Relaxed structures: Pnnm PtGe2(101) on Fm-3m BaO(100)

2 cells of PtGe2(101) on 5 of BaO(100), with [11-1] along [01-3]; the film is strained by −0.8% and −4.6% in the plane and +2.5% along its normal. The learned potential PET-MAD placed the film on the substrate, for up to three pairs of terminations. DFT then relaxed up to 6 Å on each side of the interface, with the rest of the substrate held and the rest of the film rigid, and the same atoms of each slab alone.

The interface (35 Ba, 40 Ge, 35 O and 20 Pt atoms), relaxed in r2SCAN+rVV10:
130
Lattice="3.9007 7.8013 0 -7.8013 3.9007 0 0 0 44.8" pbc="T T F"
Ba -3.901 3.9 6.981
Ba 0 3.9 6.981
Ba -3.901 7.8 6.981
Ba -0.001 7.8 6.981
Ba 3.9 7.8 6.981
O -1.955 1.942 7.12
O -5.856 5.843 7.12
O -1.955 5.843 7.12
O 1.946 5.843 7.12
O -1.955 9.743 7.12
O -0.007 0.004 9.653
Ba -1.947 1.954 9.711
O -3.908 3.905 9.653
O -0.007 3.905 9.653
Ba -5.848 5.855 9.711
Ba -1.947 5.855 9.711
Ba 1.953 5.855 9.711
O -3.908 7.806 9.653
O -0.007 7.806 9.653
Ba -1.947 9.755 9.711
Ba 0 0 12.491
O -1.95 1.95 12.491
Ba -3.901 3.901 12.491
Ba 0 3.901 12.491
O -5.851 5.851 12.491
O -1.95 5.851 12.491
O 1.95 5.851 12.491
Ba -3.901 7.801 12.491
Ba 0 7.801 12.491
O -1.95 9.752 12.491
O 0 0 15.249
Ba -1.95 1.95 15.249
O -3.901 3.901 15.249
O 0 3.901 15.249
Ba -5.851 5.851 15.249
Ba -1.95 5.851 15.249
Ba 1.95 5.851 15.249
O -3.901 7.801 15.249
O 0 7.801 15.249
Ba -1.95 9.752 15.249
Ba 0 0 18.008
O -1.95 1.95 18.008
Ba -3.901 3.901 18.008
Ba 0 3.901 18.008
O -5.851 5.851 18.008
O -1.95 5.851 18.008
O 1.95 5.851 18.008
Ba -3.901 7.801 18.008
Ba 0 7.801 18.008
O -1.95 9.752 18.008
Ba 1.922 5.872 20.714
Ba -1.927 9.771 20.708
Ba -1.929 1.94 20.767
O -0.01 3.891 20.846
O -7.768 3.963 20.805
O -3.902 3.959 20.821
Ba -5.849 5.844 20.828
Ba -1.96 5.838 20.825
O -3.896 7.728 20.774
O -0.034 7.762 20.813
O 1.932 5.906 23.221
O -1.951 9.78 23.223
O -1.907 1.922 23.348
Ba -3.874 8.057 23.431
Ba -3.933 3.655 23.616
Ba -0.01 3.898 23.64
Ba 0.107 7.797 23.594
Ba 3.834 7.768 23.63
O -2.058 5.815 23.737
O -5.81 5.915 23.799
Ge -2.139 5.843 25.619
Ge -5.59 6.005 25.666
Pt -3.763 7.517 26.442
Pt -1.802 1.764 26.518
Pt -5.696 3.745 26.596
Pt 0.123 5.634 26.561
Ge 0.234 3.186 26.947
Ge -3.171 3.793 26.898
Ge 3.554 7.558 26.934
Ge 0.132 8.127 26.88
Ge 2.481 5.389 27.034
Ge -2.04 9.159 26.995
Ge -3.298 6.948 28.807
Ge -1.384 1.198 28.902
Ge -5.79 4.676 28.878
Ge 0.121 6.503 28.943
Pt -3.352 4.55 29.318
Pt 0.572 2.67 29.384
Pt 2.58 6.527 29.367
Pt -1.368 8.457 29.366
Ge -0.953 4.521 29.81
Ge -5.273 7.998 29.796
Ge -2.806 10.404 29.808
Ge -3.394 2.177 29.858
Ge -0.117 1.552 31.505
Ge -4.496 5.032 31.528
Ge 1.355 6.982 31.528
Ge -2.067 7.403 31.505
Pt -2.07 4.994 32.03
Pt -5.976 6.944 32.025
Pt -0.125 8.894 32.025
Pt -4.021 10.845 32.03
Ge -2.083 2.582 32.543
Ge -5.496 3.011 32.526
Ge 0.355 4.961 32.526
Ge -4.033 8.433 32.543
Ge -3.166 5.488 34.244
Ge -6.555 5.891 34.234
Ge 2.685 7.439 34.244
Ge -0.704 7.842 34.234
Pt -2.711 1.535 34.719
Pt -6.606 3.479 34.721
Pt -0.755 5.43 34.721
Pt -4.661 7.386 34.719
Ge -0.751 3.003 35.243
Ge -4.16 3.477 35.234
Ge 1.691 5.427 35.234
Ge -2.701 8.854 35.243
Ge -6.773 4.312 37.138
Ge -0.922 6.263 37.138
Ge -4.287 6.614 37.137
Ge 1.564 8.564 37.137
Pt -0.469 2.289 37.571
Pt -4.361 4.213 37.567
Pt 1.491 6.163 37.567
Pt -2.419 8.14 37.571
Ge 1.415 3.76 37.8
Ge -1.971 4.163 37.8
Ge -0.536 9.611 37.8
Ge -3.922 10.014 37.8

The strained slab of Pnnm PtGe2(101) alone (40 Ge and 20 Pt atoms), relaxed in r2SCAN+rVV10:
60
Lattice="3.9007 7.8013 0 -7.8013 3.9007 0 0 0 25.6" pbc="T T F"
Ge -2.159 5.818 7.101
Ge -5.548 6.231 7.099
Ge 3.692 7.768 7.1
Ge 0.302 8.181 7.099
Pt -1.69 1.851 7.288
Pt -5.601 3.836 7.292
Pt 0.25 5.787 7.292
Pt -3.64 7.702 7.289
Ge 0.167 3.407 7.73
Ge -3.181 3.705 7.732
Ge 2.67 5.655 7.732
Ge -1.783 9.258 7.73
Ge -1.328 1.132 9.608
Ge -5.739 4.633 9.612
Ge 0.111 6.583 9.613
Ge -3.278 6.984 9.608
Pt 0.597 2.659 10.128
Pt -3.288 4.564 10.129
Pt 2.563 6.514 10.129
Pt -1.353 8.51 10.128
Ge -3.322 2.157 10.595
Ge -0.873 4.565 10.588
Ge -5.272 8.008 10.595
Ge -2.824 10.416 10.588
Ge -0.07 1.569 12.278
Ge -4.449 5.048 12.301
Ge 1.402 6.999 12.301
Ge -2.02 7.42 12.278
Pt -2.023 5.01 12.803
Pt -5.929 6.96 12.798
Pt -0.078 8.911 12.798
Pt -3.973 10.861 12.803
Ge -2.036 2.599 13.316
Ge -5.449 3.027 13.299
Ge 0.402 4.978 13.299
Ge -3.986 8.45 13.316
Ge -3.119 5.505 15.017
Ge -6.508 5.908 15.007
Ge 2.732 7.455 15.017
Ge -0.657 7.858 15.007
Pt -2.664 1.552 15.492
Pt -6.559 3.496 15.494
Pt -0.708 5.446 15.494
Pt -4.614 7.403 15.492
Ge -0.703 3.02 16.016
Ge -4.113 3.494 16.007
Ge 1.738 5.444 16.007
Ge -2.654 8.871 16.016
Ge -6.725 4.329 17.911
Ge -0.874 6.279 17.911
Ge -4.239 6.631 17.91
Ge 1.612 8.581 17.91
Pt -0.421 2.305 18.344
Pt -4.313 4.229 18.34
Pt 1.538 6.18 18.34
Pt -2.372 8.156 18.344
Ge 1.462 3.777 18.573
Ge -1.924 4.18 18.573
Ge -0.488 9.628 18.573
Ge -3.874 10.031 18.573
